Relaxed structures from a DFT study of one Ca atom on free-standing graphene with a Stone-Wales defect

They can include metastable forms and reference structures, such as a clean host or a free molecule. Learned potentials proposed many of the starting structures, and made any amorphous part.

A slab (C72Ca), relaxed in r2SCAN+rVV10:
73
Lattice="14.7285 0 0 -7.3642 12.7552 0 0 0 14" pbc="T T F"
C 0.356 0.619 5.918
C 7.016 12.154 5.876
C 11.774 0.251 6.332
C 1.753 0.629 6.336
C 11.786 1.697 6.334
C -0.333 1.834 6.336
C -5.671 10.323 6.333
C 7.696 10.921 6.26
C -4.426 11.057 6.334
C 5.607 12.127 6.26
C 13.032 2.43 6.376
C -4.413 12.503 6.375
C 9.271 1.736 6.535
C 10.53 2.42 6.462
C 10.493 3.851 6.542
C -3.135 8.898 6.535
C 9.129 8.89 6.53
C -3.171 10.33 6.462
C -1.913 11.014 6.541
C 3.132 12.352 6.529
C 9.249 0.323 6.55
C 4.226 0.397 6.585
C 6.742 0.354 6.628
C -1.771 3.86 6.586
C 11.705 4.577 6.577
C -3.066 6.017 6.629
C 10.424 6.732 6.613
C -4.347 8.173 6.551
C -1.891 12.427 6.576
C 0.617 12.395 6.612
C 6.786 1.766 6.713
C 8.03 2.452 6.667
C 9.251 4.567 6.659
C 9.223 5.987 6.687
C -1.865 6.761 6.714
C -1.894 8.182 6.667
C 6.647 10.112 6.725
C -0.672 10.296 6.658
C 5.432 10.814 6.725
C 0.572 10.982 6.685
C 4.32 1.803 6.836
C 8.021 3.867 6.753
C -0.601 4.644 6.837
C 7.991 6.692 6.819
C 7.956 8.102 6.753
C -0.664 8.881 6.752
C 1.797 10.267 6.818
C 3.037 10.943 6.752
C 1.922 1.926 6.853
C 5.561 2.478 6.875
C 0.705 2.628 6.853
C 6.793 4.576 6.943
C -0.636 6.056 6.875
C 0.565 8.172 6.943
C 6.715 8.748 6.916
C 4.216 10.191 6.915
C 3.14 2.55 7.035
C 5.56 3.886 7.034
C 0.636 3.995 7.036
C 6.773 5.989 6.994
C 0.584 6.759 7.034
C 1.798 8.861 6.993
C 5.531 6.688 7.14
C 3.025 8.135 7.14
C 5.494 8.085 7.107
C 4.253 8.802 7.107
C 3.104 3.942 7.212
C 4.333 4.611 7.194
C 1.86 4.661 7.212
C 4.301 6.015 7.227
C 1.825 6.059 7.194
C 3.057 6.733 7.227
Ca 7.335 12.707 8.124

A slab (C72Ca), relaxed in r2SCAN+rVV10:
73
Lattice="14.7285 0 0 -7.3642 12.7552 0 0 0 14" pbc="T T F"
C 6.615 10.062 5.805
C 5.396 10.769 5.838
C 6.688 8.7 5.944
C 7.707 10.941 5.941
C 4.181 10.143 5.975
C 5.604 12.136 6.048
C 5.46 8.033 6.099
C 7.955 8.077 6.119
C 4.22 8.748 6.107
C 7.051 12.218 6.098
C 9.13 8.877 6.21
C -5.675 10.336 6.184
C 3.023 10.93 6.166
C 11.801 0.248 6.253
C 7.993 6.676 6.299
C 1.788 10.262 6.335
C 3.134 12.35 6.254
C 9.261 0.32 6.415
C 6.768 5.978 6.425
C 9.232 5.982 6.418
C 5.515 6.669 6.391
C 3.014 8.111 6.402
C -4.352 8.172 6.387
C 1.793 8.852 6.447
C 0.569 10.988 6.447
C -4.44 11.08 6.436
C 0.339 0.605 6.522
C 9.292 1.731 6.497
C 11.821 1.686 6.465
C 10.557 2.412 6.501
C 10.514 3.845 6.547
C 9.268 4.561 6.505
C 10.429 6.732 6.454
C -3.144 8.908 6.485
C -3.18 10.343 6.501
C -0.679 10.307 6.524
C 0.622 12.4 6.48
C 6.752 0.361 6.621
C 8.05 2.449 6.599
C 8.038 3.864 6.574
C 6.799 4.58 6.618
C 11.719 4.58 6.639
C -3.062 6.022 6.605
C -1.902 8.193 6.596
C 0.566 8.179 6.631
C -0.671 8.893 6.585
C -1.921 11.028 6.558
C -1.887 12.442 6.649
C 6.802 1.77 6.694
C 13.052 2.422 6.68
C 4.305 6.026 6.687
C 3.063 6.742 6.69
C -1.868 6.771 6.686
C -4.42 12.516 6.659
C 4.241 0.412 6.788
C 1.754 0.648 6.777
C -0.337 1.843 6.826
C -1.764 3.869 6.788
C 5.576 3.907 6.834
C 0.594 6.782 6.838
C 5.581 2.491 6.865
C 4.353 4.647 6.94
C -0.634 6.077 6.864
C 1.845 6.094 6.943
C 4.343 1.821 6.979
C -0.595 4.669 6.982
C 1.947 1.977 7.202
C 3.17 2.596 7.209
C 0.724 2.675 7.21
C 0.657 4.048 7.213
C 3.137 4.002 7.19
C 1.892 4.72 7.19
Ca -6.444 11.622 8.195

A slab (C72Ca), relaxed in r2SCAN+rVV10:
73
Lattice="14.7285 0 0 -7.3642 12.7552 0 0 0 14" pbc="T T F"
C 5.4 10.761 5.835
C 6.621 10.06 5.87
C 5.616 12.15 5.924
C 6.687 8.699 6.036
C 4.186 10.146 6.003
C 7.705 10.928 6.035
C 7.053 12.225 6.051
C 11.785 0.261 6.174
C 5.462 8.038 6.195
C 7.95 8.09 6.211
C 4.224 8.754 6.186
C -5.688 10.352 6.243
C 3.014 10.934 6.16
C 3.119 12.353 6.222
C 9.125 8.897 6.268
C 1.782 10.268 6.348
C 9.249 0.326 6.398
C 11.812 1.704 6.418
C 7.989 6.688 6.388
C -4.357 8.188 6.426
C 0.56 10.995 6.446
C -4.452 11.089 6.444
C 0.354 0.61 6.458
C 9.282 1.74 6.492
C 10.543 2.426 6.498
C 9.261 4.573 6.55
C 6.766 5.988 6.519
C 9.228 5.995 6.479
C 5.515 6.677 6.493
C 10.424 6.747 6.496
C 3.016 8.121 6.479
C -3.15 8.92 6.502
C 1.79 8.859 6.494
C -0.687 10.315 6.527
C -3.193 10.356 6.496
C -1.93 11.036 6.549
C 0.612 12.406 6.469
C 6.743 0.367 6.614
C 13.046 2.44 6.627
C 8.043 2.457 6.616
C 8.033 3.873 6.621
C 10.507 3.858 6.563
C 11.715 4.594 6.648
C -3.066 6.036 6.629
C -1.907 8.204 6.616
C -0.676 8.901 6.605
C -1.897 12.447 6.638
C -4.431 12.523 6.649
C 6.794 1.776 6.704
C -0.317 1.853 6.727
C 6.797 4.588 6.689
C -1.871 6.783 6.709
C 0.563 8.187 6.672
C 4.229 0.415 6.776
C 1.761 0.639 6.78
C -1.767 3.886 6.775
C 4.305 6.034 6.779
C 3.063 6.751 6.774
C 5.576 2.496 6.889
C 5.573 3.912 6.891
C -0.638 6.086 6.887
C 0.591 6.791 6.884
C 4.336 1.825 6.987
C -0.599 4.677 6.982
C 4.352 4.651 7.008
C 1.843 6.101 7.003
C 1.947 1.968 7.185
C 3.17 2.595 7.219
C 0.732 2.678 7.175
C 0.656 4.047 7.212
C 3.135 4.001 7.229
C 1.89 4.721 7.227
Ca 13.325 0.236 8.165
